Relaxed structures: I-42m Zr3GeO8(101) on P2/c Lu2WO6(100)

2 cells of Zr3GeO8(101) on 1 of Lu2WO6(100), with [010] along [010]; the film is strained by +4.0% and −4.2% in the plane and +0.7% along its normal. The learned potential PET-MAD placed the film on the substrate, for up to three pairs of terminations. DFT then relaxed up to 6 Å on each side of the interface, with the rest of the substrate held and the rest of the film rigid, and the same atoms of each slab alone.

The interface (8 Ge, 24 Lu, 136 O, 12 W and 24 Zr atoms), relaxed in r2SCAN+rVV10:
204
Lattice="5.2086 0 0 0 11.1055 0 0 0 53.76" pbc="T T F"
O 4.794 1.45 6.721
O 4.37 4.449 6.967
Lu 0.748 3.287 7.084
O 1.747 5.357 7.548
O 2.905 10.811 7.543
W 3.883 1.038 8.204
O 2.578 2.432 8.277
O 2.698 7.945 8.495
W 1.388 6.66 8.722
O 0.241 8.171 8.78
Lu 3.655 4.357 8.875
O 5.128 2.796 8.984
Lu 1.645 9.888 9.056
O 0.024 0.209 9.191
O 5.152 5.829 9.611
O 2.737 0.485 10.039
O 2.481 6.039 10.108
Lu 4.029 7.631 10.447
Lu 1.265 2.019 10.492
O 2.819 3.528 10.927
O 2.414 9.063 10.919
O 5.097 9.324 11.489
O 0.186 3.718 11.638
Lu 3.556 10.86 11.917
O 5.027 1.335 11.989
Lu 1.634 5.259 11.991
O 0.186 6.939 12.03
W 3.932 3.013 12.519
W 1.277 8.565 12.519
O 2.504 1.693 12.592
O 2.705 7.246 12.592
O 3.386 4.669 13.167
O 1.823 10.222 13.167
O 0.727 5.125 14.003
O 4.481 10.677 14.003
Lu 0.957 1.065 14.11
Lu 4.252 6.618 14.11
O 4.481 2.559 14.218
O 0.727 8.112 14.218
O 1.823 3.015 15.053
O 3.386 8.568 15.053
O 2.504 0.438 15.628
O 2.705 5.991 15.628
W 1.277 4.671 15.701
W 3.932 10.224 15.701
O 5.023 0.779 16.196
O 0.185 6.331 16.196
Lu 3.568 2.396 16.255
Lu 1.641 7.948 16.255
O 5.043 3.934 16.643
O 0.165 9.486 16.643
O 2.411 4.149 17.281
O 2.797 9.702 17.281
Lu 1.242 0.105 17.711
Lu 3.966 5.658 17.711
O 2.797 1.613 18.142
O 2.411 7.166 18.142
O 0.165 1.829 18.78
O 5.043 7.382 18.78
Lu 1.641 3.367 19.168
O 0.185 4.984 19.227
Lu 3.568 8.92 19.168
O 5.023 10.537 19.227
W 3.932 1.091 19.721
W 1.277 6.644 19.721
O 2.705 5.325 19.795
O 2.504 10.878 19.795
O 3.386 2.748 20.369
O 1.823 8.301 20.369
O 0.727 3.204 21.205
O 4.481 8.757 21.205
Lu 4.252 4.697 21.313
Lu 0.957 10.25 21.313
O 4.481 0.638 21.42
O 0.727 6.191 21.42
O 1.823 1.094 22.256
O 3.386 6.647 22.256
O 2.687 4.094 22.813
O 2.521 9.655 22.802
W 1.31 2.745 22.887
W 3.887 8.319 22.871
O 0.167 4.399 23.378
O 5.048 9.927 23.362
Lu 3.597 0.453 23.522
Lu 1.583 6.027 23.498
O 5.123 1.99 23.904
O 5.198 7.537 23.987
O 2.488 2.244 24.446
O 2.648 7.8 24.412
Lu 4.03 3.696 24.904
Lu 1.196 9.329 24.976
O 2.622 5.277 25.293
O 2.716 10.816 25.356
O 0.252 5.682 25.867
O 5.171 11.034 25.891
Lu 3.78 7.088 26.038
Lu 1.566 1.373 26.282
O 0.316 3.215 26.436
O 5.103 8.65 26.519
O 2.752 3.336 26.949
W 1.487 4.799 26.928
O 2.671 8.895 26.937
W 3.961 10.161 27.062
O 2.73 6.066 27.706
O 3.003 0.577 27.769
O 0.5 1.121 28.13
Lu 4.406 2.795 28.439
O 0.313 4.922 28.372
O 4.563 9.881 28.832
O 3.005 4.232 29.489
Zr 1.708 0.741 29.634
Zr 3.931 6.115 29.563
O 0.121 7.546 29.93
O 2.83 7.917 29.956
O 3.366 1.786 30.064
O 0.775 2.644 30.063
Ge 4.081 9.117 30.415
Ge 1.753 3.949 30.711
O 2.949 10.452 30.978
O 0.486 5.168 31.063
O 0.528 0.289 31.243
O 3.068 5.884 31.384
Zr 1.359 7.172 31.522
Zr 4.182 1.462 31.862
O 5.152 9.021 31.905
O 2.641 3.454 32.15
O 0.008 2.993 32.666
O 2.489 8.459 32.673
Zr 1.52 10.297 32.836
Zr 4.171 4.847 32.948
O 2.556 1.036 33.032
O 0.011 6.684 33.055
O 0.049 0.664 33.78
O 2.801 6.188 33.915
Zr 1.539 2.557 34.025
Zr 4.067 8.101 34.005
O 3.212 3.704 34.522
O 0.546 4.53 34.544
O 0.554 9.287 34.484
O 3.119 10.083 34.541
Ge 4.227 0.222 35.171
Ge 1.623 5.774 35.171
O 3.13 1.485 35.768
O 0.589 2.296 35.842
O 0.526 7.038 35.768
O 3.193 7.848 35.842
Zr 4.137 3.478 36.309
Zr 1.533 9.03 36.309
O 2.687 5.394 36.549
O 0.083 10.947 36.549
O 5.205 4.967 37.244
O 2.601 10.52 37.244
Zr 1.588 1.26 37.445
Zr 4.193 6.813 37.445
O 2.604 3.105 37.646
O 0 8.657 37.646
O 0.089 2.68 38.345
O 2.693 8.233 38.345
Zr 1.533 4.592 38.577
Zr 4.137 10.145 38.577
O 0.588 0.225 39.049
O 3.192 5.778 39.049
O 3.128 1.035 39.119
O 0.524 6.587 39.119
Ge 4.227 2.295 39.718
Ge 1.623 7.848 39.718
O 3.13 3.558 40.315
O 0.526 9.111 40.315
O 0.589 4.369 40.388
O 3.193 9.922 40.388
Zr 4.137 5.551 40.856
Zr 1.533 11.104 40.856
O 0.083 1.915 41.096
O 2.687 7.468 41.096
O 2.607 1.462 41.789
O 0.002 7.015 41.789
Zr 1.609 3.309 41.985
Zr 4.213 8.862 41.985
O 2.607 5.162 42.158
O 0.002 10.715 42.158
O 0.169 4.747 42.918
O 2.773 10.3 42.918
Zr 4.13 1.077 43.127
Zr 1.526 6.63 43.127
O 0.598 2.238 43.623
O 3.197 3.034 43.625
O 3.202 7.791 43.623
O 0.593 8.587 43.625
Ge 4.37 4.185 44.256
Ge 1.766 9.738 44.256
O 3.2 5.466 44.717
O 0.596 11.019 44.717
O 3.269 0.887 45.077
O 0.664 6.44 45.077
Zr 1.496 2.032 45.533
Zr 4.1 7.585 45.533
O 0.234 3.863 45.613
O 2.838 9.416 45.613
Zr 1.915 5.232 46.262
Zr 4.519 10.785 46.262
O 2.547 3.405 46.564
O 5.151 8.958 46.564
O 0.462 1.129 46.984
O 3.066 6.682 46.984

The strained slab of I-42m Zr3GeO8(101) alone (8 Ge, 64 O and 24 Zr atoms), relaxed in r2SCAN+rVV10:
96
Lattice="5.2086 0 0 0 11.1055 0 0 0 32" pbc="T T F"
O 2.776 4.73 7.117
O 0.171 10.283 7.118
Zr 1.542 0.65 7.664
O 0.806 2.545 7.682
Zr 4.147 6.202 7.664
O 3.41 8.097 7.684
O 3.287 1.696 7.769
O 0.682 7.25 7.769
Ge 1.759 3.903 8.29
Ge 4.363 9.455 8.29
O 0.44 5.017 8.909
O 3.044 10.57 8.909
O 0.612 0.486 9.364
O 3.216 6.039 9.364
Zr 4.052 1.587 9.56
Zr 1.448 7.14 9.559
O 2.738 3.488 9.754
O 0.134 9.041 9.754
O 0.015 2.975 10.555
O 2.619 8.527 10.555
Zr 4.188 4.789 10.831
Zr 1.583 10.342 10.831
O 2.643 1.1 10.969
O 0.039 6.653 10.968
O 0.157 0.648 11.801
O 2.762 6.201 11.801
Zr 1.479 2.527 11.93
Zr 4.083 8.079 11.931
O 3.187 3.694 12.384
O 0.583 9.247 12.384
O 0.526 4.527 12.472
O 3.13 10.079 12.472
Ge 4.224 0.223 13.087
Ge 1.619 5.776 13.087
O 3.127 1.486 13.684
O 0.522 7.039 13.684
O 0.586 2.297 13.757
O 3.19 7.85 13.757
Zr 4.134 3.479 14.225
Zr 1.529 9.032 14.225
O 2.683 5.396 14.465
O 0.079 10.948 14.465
O 5.201 4.968 15.16
O 2.597 10.521 15.16
Zr 1.585 1.262 15.361
Zr 4.189 6.814 15.361
O 2.601 3.106 15.562
O 5.205 8.659 15.562
O 0.085 2.682 16.26
O 2.69 8.235 16.26
Zr 1.529 4.594 16.492
Zr 4.134 10.146 16.492
O 0.584 0.226 16.964
O 3.125 1.036 17.035
O 3.189 5.779 16.964
O 0.52 6.589 17.035
Ge 4.224 2.296 17.633
Ge 1.619 7.849 17.633
O 3.127 3.56 18.23
O 0.522 9.112 18.23
O 0.586 4.37 18.304
O 3.19 9.923 18.304
Zr 1.529 0 18.771
Zr 4.134 5.552 18.771
O 0.079 1.916 19.011
O 2.683 7.469 19.011
O 2.603 1.464 19.705
O 5.207 7.016 19.705
Zr 1.605 3.311 19.9
Zr 4.209 8.864 19.9
O 2.603 5.163 20.073
O 5.207 10.716 20.073
O 0.166 4.748 20.834
O 2.77 10.301 20.834
Zr 4.126 1.078 21.042
Zr 1.522 6.631 21.042
O 0.594 2.24 21.539
O 3.193 3.036 21.54
O 3.198 7.792 21.539
O 0.589 8.588 21.54
Ge 4.366 4.187 22.172
Ge 1.762 9.739 22.172
O 3.197 5.468 22.633
O 0.592 11.02 22.633
O 3.265 0.888 22.993
O 0.661 6.441 22.993
Zr 1.492 2.034 23.448
Zr 4.097 7.586 23.448
O 0.23 3.865 23.529
O 2.834 9.417 23.529
Zr 1.911 5.233 24.177
Zr 4.516 10.786 24.177
O 2.543 3.406 24.479
O 5.147 8.959 24.479
O 0.458 1.13 24.899
O 3.063 6.683 24.899

The interface (8 Ge, 24 Lu, 136 O, 12 W and 24 Zr atoms), relaxed in r2SCAN+rVV10:
204
Lattice="5.2086 0 0 0 11.1055 0 0 0 56" pbc="T T F"
O 4.827 1.663 7.643
O 0.632 6.899 7.61
Lu 1.063 3.224 8.226
O 3.104 10.812 8.436
O 2.074 5.017 8.66
W 4.008 1.035 9.145
O 2.671 2.423 9.205
W 1.251 6.793 9.2
O 2.708 7.952 9.29
O 5.172 2.927 9.914
O 0.293 8.325 9.941
O 0.232 0.312 10.047
Lu 1.792 9.831 9.97
Lu 3.547 4.454 10.153
O 5.096 5.864 10.189
O 2.907 0.546 10.925
O 2.461 6.074 11.061
Lu 4.005 7.578 11.341
Lu 1.265 1.981 11.476
O 2.772 3.5 11.889
O 2.453 9.113 11.868
O 0.137 3.743 12.521
O 5.092 9.329 12.496
O 5.039 1.336 12.941
Lu 1.642 5.328 12.88
Lu 3.568 10.828 12.89
O 0.17 6.928 12.953
O 2.504 1.693 13.539
W 3.932 3.013 13.466
O 2.705 7.246 13.539
W 1.277 8.565 13.466
O 3.386 4.669 14.114
O 1.823 10.222 14.114
O 0.727 5.125 14.95
O 4.481 10.677 14.95
Lu 0.957 1.065 15.057
Lu 4.252 6.618 15.057
O 4.481 2.559 15.165
O 0.727 8.112 15.165
O 1.823 3.015 16
O 3.386 8.568 16
O 2.504 0.438 16.575
W 1.277 4.671 16.648
O 2.705 5.991 16.575
W 3.932 10.224 16.648
O 5.023 0.779 17.143
O 0.185 6.331 17.143
Lu 3.568 2.396 17.201
Lu 1.641 7.948 17.201
O 5.043 3.934 17.59
O 0.165 9.486 17.59
O 2.411 4.149 18.228
O 2.797 9.702 18.228
Lu 1.242 0.105 18.658
Lu 3.966 5.658 18.658
O 2.797 1.613 19.089
O 2.411 7.166 19.089
O 0.165 1.829 19.727
O 5.043 7.382 19.727
Lu 1.641 3.367 20.115
Lu 3.568 8.92 20.115
O 0.185 4.984 20.174
O 5.023 10.537 20.174
W 3.932 1.091 20.668
O 2.705 5.325 20.742
W 1.277 6.644 20.668
O 2.504 10.878 20.742
O 3.386 2.748 21.316
O 1.823 8.301 21.316
O 0.727 3.204 22.152
O 4.481 8.757 22.152
Lu 4.252 4.697 22.26
Lu 0.957 10.25 22.26
O 4.481 0.638 22.367
O 0.727 6.191 22.367
O 1.823 1.094 23.203
O 3.386 6.647 23.203
O 2.69 4.07 23.741
W 1.296 2.753 23.838
W 3.912 8.311 23.842
O 2.523 9.646 23.76
Lu 3.579 0.464 24.421
O 0.167 4.39 24.356
Lu 1.622 6.023 24.393
O 5.035 9.956 24.361
O 5.128 1.976 24.875
O 0.069 7.534 24.874
O 2.489 2.239 25.4
O 2.685 7.773 25.359
Lu 4.032 3.702 25.933
Lu 1.187 9.291 25.972
O 2.448 5.213 26.227
O 2.761 10.821 26.298
O 5.135 5.469 27.046
Lu 3.548 6.999 27.138
Lu 1.614 1.412 27.173
O 0.082 11.036 27.196
O 4.899 8.611 27.372
O 0.136 2.93 27.532
O 2.449 8.828 27.785
O 2.671 3.324 27.927
W 1.386 4.718 27.95
W 3.807 10.081 27.948
O 2.304 6.077 28.632
O 2.96 0.731 28.717
Lu 4.162 2.648 29.44
O 0.554 4.429 29.568
O 4.041 9.9 29.697
O 1.308 9.732 30.619
O 3.567 4.218 30.705
Zr 2.705 0.045 30.9
O 2.01 2.092 30.868
O 4.489 1.365 31.149
Zr 5.185 5.746 31.153
O 4.444 7.625 31.163
O 1.69 6.74 31.383
Ge 0.169 9.002 31.725
Ge 2.562 3.407 31.914
O 4.126 10.191 32.369
O 1.255 4.479 32.468
O 1.686 0.113 32.723
O 4.104 5.504 32.826
Zr 5.082 1.047 33.044
Zr 2.453 6.695 33.161
O 1.107 8.633 33.236
O 3.584 2.962 33.309
O 0.929 2.499 34.018
O 3.621 8.142 33.99
Zr 2.536 9.938 34.243
Zr 5.095 4.343 34.294
O 0.931 6.214 34.443
O 3.63 0.639 34.468
O 1.079 0.2 35.208
O 3.636 5.803 35.214
Zr 2.447 2.084 35.368
Zr 5.05 7.682 35.402
O 1.548 8.819 35.83
O 4.113 3.284 35.858
O 1.467 4.088 35.913
O 4.075 9.639 35.946
Ge 2.561 5.342 36.535
Ge 5.165 10.895 36.535
O 4.068 1.052 37.132
O 1.464 6.605 37.132
O 1.527 1.863 37.206
O 4.131 7.416 37.206
Zr 5.075 3.045 37.673
Zr 2.471 8.598 37.673
O 3.625 4.962 37.913
O 1.02 10.515 37.913
O 0.934 4.535 38.608
O 3.538 10.087 38.608
Zr 2.526 0.828 38.809
Zr 5.13 6.381 38.809
O 3.542 2.672 39.01
O 0.938 8.225 39.01
O 1.027 2.248 39.709
O 3.631 7.801 39.709
Zr 2.471 4.16 39.94
Zr 5.075 9.713 39.94
O 4.13 5.346 40.413
O 1.526 10.898 40.413
O 4.066 0.602 40.483
O 1.462 6.155 40.483
Ge 5.165 1.863 41.081
Ge 2.561 7.415 41.081
O 4.068 3.126 41.678
O 1.464 8.679 41.678
O 1.527 3.937 41.752
O 4.131 9.49 41.752
Zr 5.075 5.119 42.22
Zr 2.471 10.672 42.22
O 1.02 1.483 42.459
O 3.625 7.035 42.459
O 3.544 1.03 43.153
O 0.94 6.583 43.153
Zr 2.546 2.877 43.349
Zr 5.151 8.43 43.349
O 3.544 4.73 43.522
O 0.94 10.283 43.522
O 1.107 4.315 44.282
O 3.711 9.867 44.282
Zr 5.067 0.645 44.491
Zr 2.463 6.197 44.491
O 1.535 1.806 44.987
O 4.135 2.602 44.989
O 4.139 7.359 44.987
O 1.53 8.155 44.989
Ge 0.099 3.753 45.62
Ge 2.703 9.306 45.62
O 4.138 5.034 46.081
O 1.534 10.587 46.081
O 4.206 0.455 46.441
O 1.602 6.007 46.441
Zr 2.434 1.6 46.897
Zr 5.038 7.153 46.897
O 1.171 3.431 46.977
O 3.776 8.984 46.977
Zr 2.853 4.8 47.626
Zr 0.248 10.352 47.626
O 3.484 2.973 47.928
O 0.88 8.526 47.928
O 1.4 0.697 48.348
O 4.004 6.25 48.348

The interface (8 Ge, 24 Lu, 136 O, 12 W and 24 Zr atoms), relaxed in r2SCAN+rVV10:
204
Lattice="5.2086 0 0 0 11.1055 0 0 0 53.76" pbc="T T F"
O 4.794 1.45 6.74
O 4.37 4.449 6.986
Lu 0.748 3.287 7.103
O 1.747 5.357 7.567
O 2.905 10.811 7.562
W 3.883 1.038 8.224
O 2.578 2.432 8.296
O 2.698 7.945 8.514
W 1.388 6.66 8.742
O 0.241 8.171 8.8
Lu 3.655 4.357 8.894
O 5.128 2.796 9.004
Lu 1.645 9.888 9.076
O 0.024 0.209 9.211
O 5.152 5.829 9.63
O 2.737 0.485 10.058
O 2.481 6.039 10.127
Lu 1.265 2.019 10.512
Lu 4.029 7.631 10.466
O 2.819 3.528 10.946
O 2.414 9.063 10.939
O 5.097 9.324 11.508
O 0.186 3.718 11.658
Lu 3.556 10.86 11.936
O 5.027 1.335 12.008
Lu 1.634 5.259 12.011
O 0.186 6.939 12.05
W 3.932 3.013 12.538
W 1.277 8.565 12.538
O 2.504 1.693 12.611
O 2.705 7.246 12.611
O 3.386 4.669 13.186
O 1.823 10.222 13.186
O 0.727 5.125 14.022
O 4.481 10.677 14.022
Lu 0.957 1.065 14.13
Lu 4.252 6.618 14.13
O 4.481 2.559 14.237
O 0.727 8.112 14.237
O 1.823 3.015 15.073
O 3.386 8.568 15.073
O 2.504 0.438 15.648
O 2.705 5.991 15.648
W 1.277 4.671 15.721
W 3.932 10.224 15.721
O 5.023 0.779 16.215
O 0.185 6.331 16.215
Lu 3.568 2.396 16.274
Lu 1.641 7.948 16.274
O 5.043 3.934 16.662
O 0.165 9.486 16.662
O 2.411 4.149 17.3
O 2.797 9.702 17.3
Lu 1.242 0.105 17.731
Lu 3.966 5.658 17.731
O 2.797 1.613 18.161
O 2.411 7.166 18.161
O 0.165 1.829 18.8
O 5.043 7.382 18.8
Lu 1.641 3.367 19.188
O 0.185 4.984 19.246
Lu 3.568 8.92 19.188
O 5.023 10.537 19.246
W 3.932 1.091 19.741
W 1.277 6.644 19.741
O 2.705 5.325 19.814
O 2.504 10.878 19.814
O 3.386 2.748 20.389
O 1.823 8.301 20.389
O 0.727 3.204 21.225
O 4.481 8.757 21.225
Lu 4.252 4.697 21.332
Lu 0.957 10.25 21.332
O 4.481 0.638 21.44
O 0.727 6.191 21.44
O 1.823 1.094 22.275
O 3.386 6.647 22.275
W 1.293 2.754 22.912
O 2.696 4.094 22.863
W 3.932 8.29 22.906
O 2.521 9.615 22.875
O 5.066 9.908 23.284
O 0.175 4.453 23.45
Lu 3.65 0.472 23.522
Lu 1.637 6.018 23.52
O 5.025 2.098 23.819
O 0.136 7.552 23.905
O 2.413 2.216 24.494
O 2.798 7.801 24.57
Lu 1.212 9.303 24.828
Lu 3.941 3.765 24.975
O 5.09 0.033 25.398
O 2.417 5.277 25.401
O 2.686 10.822 25.394
O 5.159 5.58 26.173
Lu 1.394 1.365 26.275
O 5.046 8.827 26.423
Lu 3.593 7.119 26.458
O 0.017 2.982 26.566
W 3.988 10.363 26.787
O 2.516 3.193 26.953
W 1.338 4.665 27.064
O 2.752 9.061 27.189
O 0.003 0.333 27.812
O 2.516 5.814 27.839
O 2.75 0.545 27.859
Lu 4.123 2.28 28.482
O 0.353 4.58 28.626
O 0.363 9.427 29.252
O 3.071 3.803 29.468
O 3.507 7.433 29.489
Zr 1.437 11.055 29.587
O 0.711 1.926 29.664
Zr 4.09 5.586 29.842
O 3.175 1.43 30.473
O 0.419 6.919 30.657
Zr 4.419 8.755 30.68
Zr 1.708 3.293 30.84
O 2.647 9.966 30.975
O 0 4.423 31.281
O 0.16 10.879 31.339
O 2.636 5.338 31.369
Ge 4.21 1.012 31.851
Ge 1.552 6.608 31.957
O 0.133 2.208 32.515
O 2.752 7.809 32.463
O 2.686 3.023 32.607
O 0.127 8.592 32.584
Zr 1.795 9.775 32.923
Zr 4.359 4.182 33.118
O 3.141 0.526 33.184
O 0.591 6.099 33.352
O 0.688 0.08 33.987
O 3.28 5.676 33.991
Zr 1.683 1.917 34.192
Zr 4.314 7.532 34.2
O 0.685 3.773 34.411
O 3.277 9.376 34.356
O 3.206 3.341 35.091
O 0.602 8.894 35.091
Zr 1.762 5.253 35.322
Zr 4.367 10.806 35.322
O 2.707 0.886 35.795
O 0.103 6.439 35.795
O 0.167 1.695 35.865
O 2.771 7.248 35.865
Ge 4.276 2.956 36.463
Ge 1.672 8.508 36.463
O 0.165 4.219 37.06
O 2.706 5.03 37.134
O 2.769 9.772 37.06
O 0.102 10.583 37.134
Zr 1.762 0.659 37.602
Zr 4.367 6.212 37.602
O 3.212 2.576 37.841
O 0.608 8.129 37.841
O 0.694 2.148 38.536
O 3.299 7.701 38.536
Zr 1.707 3.994 38.737
Zr 4.311 9.547 38.737
O 3.295 0.286 38.938
O 0.691 5.839 38.938
O 3.206 5.415 39.637
O 0.602 10.967 39.637
Zr 4.367 1.774 39.869
Zr 1.762 7.327 39.869
O 2.707 2.959 40.341
O 0.103 8.512 40.341
O 0.167 3.769 40.411
O 2.771 9.322 40.411
Ge 4.276 5.029 41.01
Ge 1.672 10.582 41.01
O 2.769 0.74 41.607
O 0.165 6.292 41.607
O 0.102 1.55 41.68
O 2.706 7.103 41.68
Zr 1.804 2.729 42.147
Zr 4.408 8.282 42.147
O 3.14 4.61 42.3
O 0.536 10.163 42.3
O 0.647 4.163 43.117
O 3.251 9.716 43.117
Zr 4.304 0.472 43.245
Zr 1.7 6.025 43.245
O 3.268 2.281 43.526
O 0.663 7.833 43.526
O 0.526 1.778 44.334
O 3.13 7.331 44.334
Zr 4.433 3.678 44.514
Zr 1.829 9.23 44.514
O 2.666 4.776 44.719
O 0.061 10.329 44.719
O 2.823 0.24 45.175
O 0.219 5.793 45.175
Ge 1.497 1.339 45.798
Ge 4.102 6.892 45.798
O 5.171 3.575 46.325
O 2.567 9.128 46.325
O 2.437 2.701 46.418
Zr 1.713 4.598 46.409
O 5.041 8.254 46.418
Zr 4.317 10.15 46.409
O 0.469 0.522 46.974
O 3.073 6.075 46.974

The strained slab of I-42m Zr3GeO8(101) alone (8 Ge, 64 O and 24 Zr atoms), relaxed in r2SCAN+rVV10:
96
Lattice="5.2086 0 0 0 11.1055 0 0 0 32" pbc="T T F"
O 2.841 4.096 7.118
O 0.237 9.649 7.118
O 0.766 1.814 7.542
O 3.37 7.367 7.543
Zr 4.007 5.543 7.826
Zr 1.403 11.096 7.826
O 3.09 1.364 8.479
O 0.486 6.917 8.479
Zr 1.821 3.185 8.562
Zr 4.425 8.737 8.562
O 0.05 4.338 9.019
O 2.654 9.891 9.019
O 2.737 5.311 9.386
O 0.132 10.863 9.386
Ge 4.158 1.033 9.835
Ge 1.553 6.586 9.835
O 0.115 2.193 10.467
O 2.717 2.982 10.473
O 2.72 7.746 10.467
O 0.113 8.535 10.473
Zr 4.39 4.148 10.96
Zr 1.786 9.701 10.96
O 3.15 0.479 11.178
O 0.545 6.032 11.178
O 0.706 0.059 11.937
O 3.31 5.611 11.937
Zr 1.702 1.913 12.11
Zr 4.306 7.466 12.11
O 0.697 3.764 12.31
O 3.301 9.317 12.31
O 3.222 3.31 13.006
O 0.618 8.863 13.006
Zr 1.778 5.222 13.238
Zr 4.382 10.775 13.238
O 2.723 0.855 13.71
O 0.119 6.407 13.71
O 0.182 1.664 13.78
O 2.787 7.217 13.78
Ge 4.292 2.925 14.379
Ge 1.688 8.477 14.379
O 0.181 4.188 14.976
O 2.722 4.999 15.049
O 2.785 9.741 14.976
O 0.118 10.552 15.049
Zr 1.778 0.628 15.517
Zr 4.382 6.181 15.517
O 3.228 2.545 15.757
O 0.624 8.097 15.757
O 0.71 2.117 16.452
O 3.314 7.67 16.452
Zr 1.723 3.963 16.653
Zr 4.327 9.516 16.653
O 3.311 0.255 16.854
O 0.707 5.808 16.854
O 3.222 5.383 17.552
O 0.618 10.936 17.552
Zr 4.382 1.743 17.784
Zr 1.778 7.295 17.784
O 2.723 2.928 18.256
O 0.182 3.738 18.327
O 0.119 8.481 18.256
O 2.787 9.29 18.327
Ge 4.292 4.998 18.925
Ge 1.688 10.551 18.925
O 2.785 0.708 19.522
O 0.181 6.261 19.522
O 0.118 1.519 19.596
O 2.722 7.072 19.596
Zr 1.82 2.698 20.062
Zr 4.424 8.251 20.062
O 3.156 4.579 20.215
O 0.552 10.132 20.215
O 0.662 4.132 21.032
O 3.267 9.684 21.032
Zr 4.32 0.441 21.16
Zr 1.716 5.994 21.16
O 3.284 2.249 21.442
O 0.679 7.802 21.442
O 0.542 1.747 22.249
O 3.146 7.3 22.249
Zr 4.449 3.647 22.429
Zr 1.845 9.199 22.429
O 2.682 4.745 22.634
O 0.077 10.298 22.634
O 2.839 0.209 23.091
O 0.235 5.762 23.091
Ge 1.513 1.308 23.713
Ge 4.118 6.861 23.713
O 5.187 3.544 24.24
O 2.583 9.097 24.24
O 2.453 2.67 24.334
Zr 1.729 4.567 24.325
O 5.057 8.223 24.334
Zr 4.333 10.119 24.325
O 0.485 0.491 24.889
O 3.089 6.044 24.889
